Relaxed structures: R-3m Bi(01-12) on Pm-3m BaSnO3(100)

4 cells of Bi(01-12) on 5 of BaSnO3(100), with [01-1-1] along [012]; the film is strained by +1.9% and −3.8% in the plane and +0.9% along its normal. The learned potential PET-MAD placed the film on the substrate, for up to three pairs of terminations. DFT then relaxed up to 6 Å on each side of the interface, with the rest of the substrate held and the rest of the film rigid, and the same atoms of each slab alone.

The interface (Ba25Bi32O75Sn25), relaxed in r2SCAN+rVV10:
157
Lattice="4.1233 8.2465 0 -8.2465 4.1233 0 0 0 44.8" pbc="T T F"
O -2.065 2.06 6.843
O -6.188 6.183 6.843
O -2.065 6.183 6.843
O 2.059 6.183 6.843
O -2.065 10.307 6.843
Ba -8.245 4.122 6.967
Ba -4.122 4.122 6.967
Ba 0.001 4.122 6.967
Ba -4.122 8.245 6.967
Ba 0.001 8.245 6.967
Sn -2.063 2.059 8.882
O 0 2.06 8.903
O -6.184 4.122 8.903
O -2.061 4.122 8.903
Sn -6.186 6.183 8.882
O -4.123 6.183 8.903
Sn -2.063 6.183 8.882
O 0 6.183 8.903
Sn 2.061 6.183 8.882
O -6.184 8.245 8.903
O -2.061 8.245 8.903
O 2.062 8.245 8.903
O -4.123 10.307 8.903
Sn -2.063 10.306 8.882
O 0 10.307 8.903
O -2.063 2.062 10.952
Ba -4.126 4.12 10.981
Ba -0.003 4.12 10.981
O -6.186 6.185 10.952
O -2.063 6.185 10.952
O 2.061 6.185 10.952
Ba -4.126 8.244 10.981
Ba -0.002 8.244 10.981
Ba 4.121 8.244 10.981
O -2.063 10.309 10.952
O -4.123 2.062 13.015
Sn -2.062 2.062 13.015
O 0 2.062 13.015
O -6.185 4.123 13.015
O -2.062 4.123 13.015
O 2.062 4.123 13.015
Sn -6.185 6.185 13.015
O -4.123 6.185 13.015
Sn -2.062 6.185 13.015
O 0 6.185 13.015
Sn 2.062 6.185 13.015
O -2.062 8.247 13.015
O 2.062 8.246 13.015
O -4.123 10.308 13.015
Sn -2.062 10.308 13.015
Ba 0 0 15.077
O -2.062 2.062 15.077
Ba -4.123 4.123 15.077
Ba 0 4.123 15.077
O -6.185 6.185 15.077
O -2.062 6.185 15.077
O 2.062 6.185 15.077
Ba -4.123 8.246 15.077
Ba 0 8.246 15.077
O -2.062 10.308 15.077
O -4.123 2.062 17.139
Sn -2.062 2.062 17.139
O 0 2.062 17.139
O -6.185 4.123 17.139
O -2.062 4.123 17.139
O 2.062 4.123 17.139
Sn -6.185 6.185 17.139
O -4.123 6.185 17.139
Sn -2.062 6.185 17.139
O 0 6.185 17.139
Sn 2.062 6.185 17.139
O -2.062 8.247 17.139
O 2.062 8.246 17.139
O -4.123 10.308 17.139
Sn -2.062 10.308 17.139
Ba 0 0 19.2
O -2.062 2.062 19.2
Ba -4.123 4.123 19.2
Ba 0 4.123 19.2
O -6.185 6.185 19.2
O -2.062 6.185 19.2
O 2.062 6.185 19.2
Ba -4.123 8.246 19.2
Ba 0 8.246 19.2
O -2.062 10.308 19.2
O -4.124 6.187 21.226
O 2.058 8.249 21.222
O -4.124 2.077 21.265
Sn -2.06 2.056 21.256
O 0.008 2.067 21.289
O -6.199 4.128 21.27
O -2.057 4.117 21.281
O 2.055 4.133 21.288
Sn -6.178 6.19 21.261
Sn -2.07 6.183 21.253
O -0.009 6.18 21.285
Sn 2.057 6.195 21.254
O -2.05 8.243 21.258
O -4.13 10.297 21.259
Sn -2.066 10.308 21.253
O -2.066 1.977 23.319
Ba -4.138 4.108 23.341
Ba -0.003 4.119 23.346
O -6.09 6.197 23.334
O -2.155 6.191 23.317
O 2.066 6.286 23.319
Ba -0.022 8.262 23.335
O -2.082 10.291 23.299
Ba -8.228 4.12 23.351
Ba -4.119 8.269 23.351
Sn -2.082 2.095 25.348
O -0.046 2.07 25.303
O -6.177 4.122 25.263
O 2.045 4.112 25.314
O -2.08 4.165 25.336
Sn -2.029 6.206 25.338
O 0.02 6.2 25.34
Sn 2.064 6.152 25.34
O -2.051 8.246 25.324
Sn -2.054 10.316 25.348
O 0.007 10.296 25.265
Sn -6.228 6.177 25.368
O -4.127 10.293 25.353
O -4.106 6.203 25.745
O 2.085 8.24 25.719
Bi -2.756 3.381 28.232
Bi -3.999 6.204 28.173
Bi -0.755 7.524 28.2
Bi 2.228 8.229 28.166
Bi -4.784 9.519 28.2
Bi -6.976 5.439 28.271
Bi 0.199 4.182 28.365
Bi -1.847 10.373 28.444
Bi -2.914 3.097 31.314
Bi -0.864 7.234 31.258
Bi -4.995 9.297 31.281
Bi 0.283 4.384 31.387
Bi -7.044 5.179 31.402
Bi -3.822 6.474 31.467
Bi 2.371 8.511 31.48
Bi -1.769 10.576 31.522
Bi -2.798 3.382 34.688
Bi -6.921 5.444 34.688
Bi -0.736 7.506 34.688
Bi -4.859 9.567 34.688
Bi 0.169 4.165 34.786
Bi -3.954 6.227 34.786
Bi 2.231 8.289 34.786
Bi -1.892 10.35 34.786
Bi -2.901 3.186 37.734
Bi -7.024 5.248 37.734
Bi -0.839 7.309 37.734
Bi -4.962 9.371 37.734
Bi 0.332 4.498 37.887
Bi -3.792 6.56 37.887
Bi 2.393 8.622 37.887
Bi -1.73 10.683 37.887

The strained slab of R-3m Bi(01-12) alone (Bi32), relaxed in r2SCAN+rVV10:
32
Lattice="4.1233 8.2465 0 -8.2465 4.1233 0 0 0 23.04" pbc="T T F"
Bi -2.741 3.606 6.623
Bi -6.865 5.668 6.623
Bi -0.68 7.729 6.623
Bi -4.803 9.791 6.623
Bi 0.208 4.348 6.958
Bi -3.916 6.409 6.958
Bi 2.269 8.471 6.958
Bi -1.854 10.533 6.958
Bi -2.857 3.36 9.692
Bi -6.98 5.421 9.692
Bi -0.795 7.483 9.692
Bi -4.919 9.544 9.692
Bi 0.361 4.644 10.004
Bi -3.762 6.705 10.004
Bi 2.423 8.767 10.004
Bi -1.701 10.829 10.004
Bi -2.736 3.576 13.207
Bi -6.859 5.638 13.207
Bi -0.674 7.699 13.207
Bi -4.798 9.761 13.207
Bi 0.231 4.359 13.305
Bi -3.892 6.42 13.305
Bi 2.293 8.482 13.305
Bi -1.83 10.543 13.305
Bi -2.839 3.38 16.253
Bi -6.962 5.441 16.253
Bi -0.777 7.503 16.253
Bi -4.9 9.564 16.253
Bi 0.394 4.692 16.406
Bi -3.729 6.753 16.406
Bi 2.455 8.815 16.406
Bi -1.668 10.877 16.406

The interface (Ba25Bi32O75Sn25), relaxed in r2SCAN+rVV10:
157
Lattice="4.1233 8.2465 0 -8.2465 4.1233 0 0 0 44.8" pbc="T T F"
Sn -2.063 2.06 6.711
O -0.001 2.059 6.692
O -6.182 4.122 6.692
O -2.059 4.122 6.692
Sn -6.187 6.184 6.711
O -4.124 6.182 6.692
Sn -2.063 6.184 6.711
O -0.001 6.182 6.692
Sn 2.06 6.184 6.711
O -6.182 8.245 6.692
O -2.059 8.245 6.692
O 2.064 8.245 6.692
O -4.124 10.306 6.692
Sn -2.063 10.307 6.711
O -0.001 10.306 6.692
O -2.062 2.061 8.737
Ba -4.125 4.12 8.684
Ba -0.002 4.12 8.684
O -6.185 6.184 8.737
O -2.062 6.184 8.737
O 2.062 6.184 8.737
Ba -4.125 8.243 8.684
Ba -0.002 8.243 8.684
Ba 4.122 8.243 8.684
O -2.062 10.307 8.737
O -4.123 2.061 10.793
Sn -2.061 2.06 10.799
O 0.001 2.061 10.793
O -6.183 4.122 10.794
O -2.059 4.122 10.794
Sn -6.184 6.183 10.799
O -4.123 6.184 10.793
Sn -2.061 6.183 10.799
O 0.001 6.184 10.793
Sn 2.062 6.183 10.799
O -6.183 8.245 10.794
O -2.059 8.245 10.794
O 2.064 8.245 10.794
O -4.122 10.308 10.793
Sn -2.061 10.306 10.799
Ba 0 0 12.854
O -2.062 2.062 12.854
Ba -4.123 4.123 12.854
Ba 0 4.123 12.854
O -6.185 6.185 12.854
O -2.062 6.185 12.854
O 2.062 6.185 12.854
Ba -4.123 8.246 12.854
Ba 0 8.246 12.854
O -2.062 10.308 12.854
O -4.123 2.062 14.915
Sn -2.062 2.062 14.915
O 0 2.062 14.915
O -6.185 4.123 14.915
O -2.062 4.123 14.915
O 2.062 4.123 14.915
Sn -6.185 6.185 14.915
O -4.123 6.185 14.915
Sn -2.062 6.185 14.915
O 0 6.185 14.915
Sn 2.062 6.185 14.915
O -2.062 8.247 14.915
O 2.062 8.246 14.915
O -4.123 10.308 14.915
Sn -2.062 10.308 14.915
Ba 0 0 16.977
O -2.062 2.062 16.977
Ba -4.123 4.123 16.977
Ba 0 4.123 16.977
O -6.185 6.185 16.977
O -2.062 6.185 16.977
O 2.062 6.185 16.977
Ba -4.123 8.246 16.977
Ba 0 8.246 16.977
O -2.062 10.308 16.977
O -4.123 2.062 19.039
Sn -2.062 2.062 19.039
O 0 2.062 19.039
O -6.185 4.123 19.039
O -2.062 4.123 19.039
O 2.062 4.123 19.039
Sn -6.185 6.185 19.039
O -4.123 6.185 19.039
Sn -2.062 6.185 19.039
O 0 6.185 19.039
Sn 2.062 6.185 19.039
O -2.062 8.247 19.039
O 2.062 8.246 19.039
O -4.123 10.308 19.039
Sn -2.062 10.308 19.039
Ba 0 0 21.08
O -2.056 2.056 21.099
Ba -4.123 4.123 21.076
Ba 0.001 4.122 21.079
O -6.189 6.187 21.101
O -2.067 6.181 21.096
O 2.061 6.186 21.098
Ba -4.127 8.247 21.076
Ba 0.002 8.246 21.078
O -2.058 10.313 21.097
O -4.117 2.061 23.143
O -6.183 4.128 23.144
O -2.059 4.118 23.137
O 2.054 4.122 23.146
O -4.129 6.186 23.144
O 0.001 6.187 23.134
O -2.062 8.245 23.13
O -4.126 10.309 23.134
Sn -2.057 2.056 23.176
O 0 2.057 23.157
Sn -6.191 6.187 23.179
Sn -2.061 6.184 23.166
Sn 2.059 6.187 23.174
O 2.063 8.248 23.154
Sn -2.06 10.308 23.166
Ba -4.109 4.129 25.057
Ba -0.02 4.13 25.095
Ba -0.017 8.24 25.077
Ba -4.136 8.256 25.058
Ba -4.093 12.344 25.1
O -2.056 2.075 25.233
O -6.194 6.183 25.234
O -2.051 6.176 25.2
O 2.062 6.183 25.217
O -2.068 10.309 25.197
Bi -1.359 1.717 28.217
Bi 0.813 5.849 28.381
Bi -6.571 6.518 28.424
Bi -5.434 3.689 28.454
Bi -3.293 7.835 28.525
Bi -2.465 4.528 28.637
Bi -0.383 8.638 28.742
Bi -4.494 10.652 28.651
Bi -1.377 1.453 31.349
Bi 0.659 5.553 31.439
Bi -5.525 3.511 31.522
Bi -3.482 7.603 31.549
Bi -6.457 6.83 31.573
Bi -2.298 4.759 31.71
Bi -4.379 10.983 31.694
Bi -0.205 8.925 31.759
Bi -1.297 1.649 34.916
Bi -5.42 3.711 34.916
Bi 0.765 5.772 34.916
Bi -3.358 7.834 34.916
Bi -2.453 4.494 35.013
Bi -6.576 6.555 35.013
Bi -0.391 8.617 35.013
Bi -4.514 10.678 35.013
Bi -1.399 1.453 37.962
Bi -5.523 3.514 37.962
Bi 0.662 5.576 37.962
Bi -3.461 7.638 37.962
Bi -2.29 4.827 38.115
Bi -6.413 6.888 38.115
Bi -0.229 8.95 38.115
Bi -4.352 11.012 38.115
